Relaxed surfaces of Ti12Mn12N5 (F-43m)

Miller indices refer to the conventional cell with roughly a = 11.1 Å. A slab's termination, or an adsorbate's site, needn't be the most stable one. Unless it was free, the lattice is the bulk crystal's, which may come from another functional.

A (111) slab (24 Mn, 10 N and 24 Ti atoms, net moment 2.3 μB), relaxed in PBEsol with the first 22 atoms held:
58
Lattice="7.7862 0 0 -3.8931 6.7431 0 0 0 25.919" pbc="T T F"
N 0 0 11.022
Ti -1.505 3.626 11.383
Ti 1.505 3.626 11.383
Ti 0 6.234 11.383
Mn 3.893 2.248 11.831
N 0 2.344 11.851
N -1.863 5.571 11.851
N 1.863 5.571 11.851
Ti 1.456 0.841 12.212
Ti 6.33 0.841 12.212
Ti 3.893 5.061 12.212
Mn 3.893 0.851 13.707
Mn 2.684 2.946 13.707
Mn 5.102 2.946 13.707
Ti 0 2.757 13.841
Ti -1.505 5.365 13.841
Ti 1.505 5.365 13.841
Mn 0 0 14.335
N 0 4.495 14.893
Mn 1.958 1.131 14.991
Mn 5.828 1.131 14.991
Mn 3.893 4.482 14.991
Mn 0 3.041 7.392
Mn -1.26 5.223 7.392
Mn 1.26 5.223 7.392
Ti 1.563 0.902 7.623
Ti 6.223 0.902 7.623
Ti 3.893 4.938 7.623
Mn 3.893 2.248 7.792
N 0 0 8.471
Mn 3.893 0.003 8.633
Mn 1.95 3.37 8.633
Mn 5.837 3.37 8.633
Mn 0 4.495 9.338
Mn 2.714 1.567 9.927
Mn 5.072 1.567 9.927
Ti 0 1.686 9.855
Mn 3.893 3.609 9.927
Ti -2.433 5.9 9.855
Ti 2.433 5.9 9.855
Mn 3.893 2.248 15.763
Ti -1.472 3.645 16.129
Ti 1.472 3.645 16.129
Ti 0 6.195 16.129
Mn 0 1.405 16.35
Mn -2.677 6.041 16.35
Mn 2.677 6.041 16.35
N 0 4.495 17.369
Ti 2.445 1.412 17.692
Ti 5.341 1.412 17.692
Ti 3.893 3.919 17.692
Mn 0 0 18.273
N 3.893 0.116 18.308
N 2.047 3.313 18.308
N 5.739 3.313 18.308
Ti 0 2.799 18.377
Ti -1.469 5.344 18.377
Ti 1.469 5.344 18.377

A (110) slab (36 Mn, 15 N and 36 Ti atoms, net moment 2.2 μB), relaxed in PBEsol with the first 29 atoms held:
87
Lattice="7.7862 0 0 0 11.0114 0 0 0 25.1912" pbc="T T F"
Mn 3.893 3.593 11.243
Mn 0 4.651 11.264
Ti 1.456 0 11.511
Ti 6.33 0 11.511
Ti 2.388 8.259 11.56
Ti 5.399 8.259 11.56
N 3.893 6.941 11.918
Mn 3.893 1.368 12.013
Mn 0 6.874 11.99
N 0 1.436 12.085
Ti 1.505 2.753 12.443
Ti 6.281 2.753 12.443
Ti 2.437 5.506 12.492
Ti 5.35 5.506 12.492
Mn 3.893 10.156 12.739
Mn 0 9.099 12.76
Ti 0 0.624 13.948
Mn 2.684 0.855 13.948
Mn 5.102 0.855 13.948
Ti 3.893 3.446 13.948
N 1.863 4.07 13.948
N 5.923 4.07 13.948
Ti 0 4.882 13.948
N 3.893 5.506 13.948
Mn 1.188 7.418 13.948
Mn 6.598 7.418 13.948
Ti 3.893 7.565 13.948
Mn 1.958 9.643 13.948
Mn 5.828 9.643 13.948
Mn 0 8.874 7.303
Mn 3.893 10.345 7.4
Ti 1.498 2.735 7.839
Ti 6.289 2.735 7.839
N 0 1.413 7.885
Ti 2.388 5.532 7.856
Ti 5.399 5.532 7.856
N 3.893 6.895 7.996
Mn 3.893 1.381 8.189
Mn 0 6.886 8.238
Ti 1.429 0.032 8.636
Ti 6.357 0.032 8.636
Ti 2.461 8.25 8.612
Ti 5.325 8.25 8.612
Mn 3.893 3.69 8.699
Mn 0 4.572 8.746
N 0 0.001 10.041
Mn 2.693 1.916 10.034
Mn 5.093 1.916 10.034
N 2.019 9.577 10.049
N 5.767 9.577 10.049
Ti 0 2.064 10.091
Mn 1.944 4.129 10.106
Mn 5.842 4.129 10.106
Ti 3.893 6.148 10.089
Mn 1.228 6.366 10.063
Mn 6.559 6.366 10.063
Ti 0 8.936 10.088
Ti 3.893 10.383 10.095
Mn 0 9.131 15.207
Mn 3.893 10.138 15.168
Ti 1.519 2.723 15.412
Ti 6.268 2.723 15.412
Ti 2.423 5.507 15.376
Ti 5.364 5.507 15.376
N 0 1.429 15.808
Mn 3.893 1.378 15.898
Mn 0 6.926 15.929
N 3.893 6.925 16.048
Ti 2.373 8.268 16.3
Ti 5.413 8.268 16.3
Ti 1.466 0.016 16.41
Ti 6.32 0.016 16.41
Mn 0 4.601 16.632
Mn 3.893 3.612 16.69
Mn 1.835 4.096 17.622
Mn 5.951 4.096 17.622
Ti 3.893 5.83 17.715
Ti 3.893 10.284 17.695
Ti 0 1.998 17.765
Mn 2.659 2.041 17.837
Mn 5.127 2.041 17.837
Mn 1.206 6.322 17.84
Mn 6.58 6.322 17.84
Ti 0 9.184 17.812
N 2.086 9.52 17.75
N 5.701 9.52 17.75
N 0 0.121 17.931

A (311) slab (48 Mn, 20 N and 48 Ti atoms, net moment 5.1 μB), relaxed in PBEsol with the first 56 atoms held:
116
Lattice="7.7862 0 0 -3.8931 12.912 0 0 0 28.9496" pbc="T T F"
N 0 2.449 11.639
Mn 3.893 7.5 11.636
Mn -1.935 8.807 11.65
Mn 1.935 8.807 11.65
Mn 3.893 2.355 11.67
Mn 0 10.12 11.701
Ti -1.505 6.057 11.884
Ti 1.505 6.057 11.884
N 0 0 12.072
Mn 3.893 9.65 12.649
Ti 0 12.646 12.637
Ti 1.456 1.317 12.693
Ti 6.33 1.317 12.693
Mn 2.684 3.886 12.959
Mn 5.102 3.886 12.959
Ti 0 3.787 13.168
N 0 5.819 13.228
Mn 3.893 5.855 13.32
N -1.863 12.3 13.371
N 1.863 12.3 13.371
Ti 0 7.921 13.529
Mn 2.705 7.858 13.662
Mn 5.081 7.858 13.662
Ti -1.505 10.376 13.92
Ti 1.505 10.376 13.92
Ti 3.893 12.034 13.935
Mn 3.893 2.063 13.99
Ti -1.456 5.725 14.771
Ti 1.456 5.725 14.771
Mn 0 1.631 14.956
Mn 1.958 2.938 14.97
Mn 5.828 2.938 14.97
Mn 3.893 4.251 15.021
Mn 3.893 9.398 14.99
N 0 9.492 14.959
Ti 2.388 0.188 15.204
Ti 5.399 0.188 15.204
N 0 7.043 15.392
Mn 0 3.781 15.969
Ti 3.893 6.777 15.957
Ti -1.456 8.36 16.013
Ti 1.456 8.36 16.013
Mn -2.684 10.929 16.279
Mn 2.684 10.929 16.279
Ti 0 10.83 16.488
N 0 12.862 16.548
Mn 3.893 12.898 16.64
N 2.03 6.431 16.691
N 5.756 6.431 16.691
Ti 3.893 2.052 16.849
Mn 1.188 1.989 16.982
Mn 6.598 1.989 16.982
Ti 2.388 4.507 17.24
Ti 5.399 4.507 17.24
Ti 0 6.165 17.255
Mn 3.893 9.106 17.31
Mn 0 0.905 7.406
Mn 3.893 0.519 8.062
Ti 2.486 4.541 8.278
Ti 5.3 4.541 8.278
Mn 0 3.165 8.41
Mn 0 8.118 8.395
Mn 1.889 1.802 8.527
Mn 5.897 1.802 8.527
N 3.893 6.02 8.464
Ti -2.294 11.97 8.684
Ti 2.294 11.97 8.684
Mn 3.893 2.771 9.201
Ti 2.48 7.176 9.441
Ti 5.306 7.176 9.441
Ti 0 5.576 9.455
Mn -1.255 9.736 9.605
Mn 1.255 9.736 9.605
N 3.893 11.674 9.827
N 1.923 5.289 10.035
N 5.864 5.289 10.035
Ti 3.893 9.669 9.995
Mn 0 11.682 10.006
Ti 0 0.887 10.239
Mn 2.728 0.833 10.299
Mn 5.058 0.833 10.299
Mn 0 7.919 10.649
Ti 1.514 3.351 10.659
Ti 6.272 3.351 10.659
Ti 3.893 4.984 10.666
Ti -2.431 11.598 11.464
Ti 2.431 11.598 11.464
Ti -1.47 12.734 18.043
Ti 1.47 12.734 18.043
Mn 0 3.522 18.336
N 3.893 3.604 18.331
Mn 0 8.713 18.312
Mn -1.922 9.963 18.263
Mn 1.922 9.963 18.263
Mn 3.893 11.359 18.328
Ti 2.399 7.21 18.532
Ti 5.387 7.21 18.532
N 3.893 1.165 18.72
Ti 2.382 2.423 19.238
Ti 5.404 2.423 19.238
Ti 0 0.851 19.25
Mn 0 10.886 19.444
Mn -1.242 4.987 19.59
Mn 1.242 4.987 19.59
Ti 3.893 5.088 19.696
Mn 0 6.998 19.664
N 3.893 7.039 19.866
Ti 3.893 9.096 19.992
N 1.824 0.585 20.103
N 5.962 0.585 20.103
Ti 3.893 0.193 20.381
Mn -1.238 8.986 20.389
Mn 1.238 8.986 20.389
Ti -2.465 11.532 20.406
Ti 2.465 11.532 20.406
N 3.893 10.552 21.268

A (100) slab (24 Mn, 10 N and 24 Ti atoms, net moment 0.5 μB), relaxed in PBEsol with the first 22 atoms held:
58
Lattice="7.7862 0 0 0 7.7862 0 0 0 25.0876" pbc="T T F"
Ti 3.893 3.893 10.796
Mn 1.188 3.893 10.943
Mn 6.598 3.893 10.943
N 3.893 1.863 11.42
N 3.893 5.923 11.42
Mn 0 1.935 11.487
Mn 0 5.851 11.487
Mn 1.209 0 12.001
Mn 6.577 0 12.001
Ti 3.893 0 12.232
Ti 2.437 2.437 12.856
Ti 5.35 2.437 12.856
N 3.893 3.893 12.856
Ti 2.437 5.35 12.856
Ti 5.35 5.35 12.856
Ti 0 3.893 13.48
Mn 0 1.209 13.711
Mn 0 6.577 13.711
Mn 1.935 0 14.224
Mn 5.851 0 14.224
N 1.863 3.893 14.291
N 5.923 3.893 14.291
N 0 0 7.025
Ti 1.396 1.45 7.529
Ti 6.39 1.45 7.529
Ti 1.396 6.336 7.529
Ti 6.39 6.336 7.529
Ti 3.893 0 8.179
Mn 3.893 2.621 8.194
Mn 3.893 5.165 8.194
N 1.961 0 8.79
N 5.825 0 8.79
Mn 2.035 3.893 8.78
Mn 5.751 3.893 8.78
Mn 0 2.671 9.111
Mn 0 5.115 9.111
Ti 0 0 9.51
Ti 2.377 1.497 10.158
Ti 5.409 1.497 10.158
Ti 2.377 6.289 10.158
Ti 5.409 6.289 10.158
Mn 3.893 1.17 14.759
Mn 3.893 6.616 14.759
Ti 3.893 3.893 14.892
Ti 1.481 2.377 15.603
Ti 6.306 2.377 15.603
Ti 1.481 5.409 15.603
Ti 6.306 5.409 15.603
Ti 0 0 16.27
Mn 2.626 0 16.598
Mn 5.16 0 16.598
Mn 3.893 2.048 16.687
Mn 3.893 5.738 16.687
N 0 1.998 16.899
N 0 5.789 16.899
Ti 0 3.893 17.503
Mn 2.675 3.893 17.49
Mn 5.111 3.893 17.49
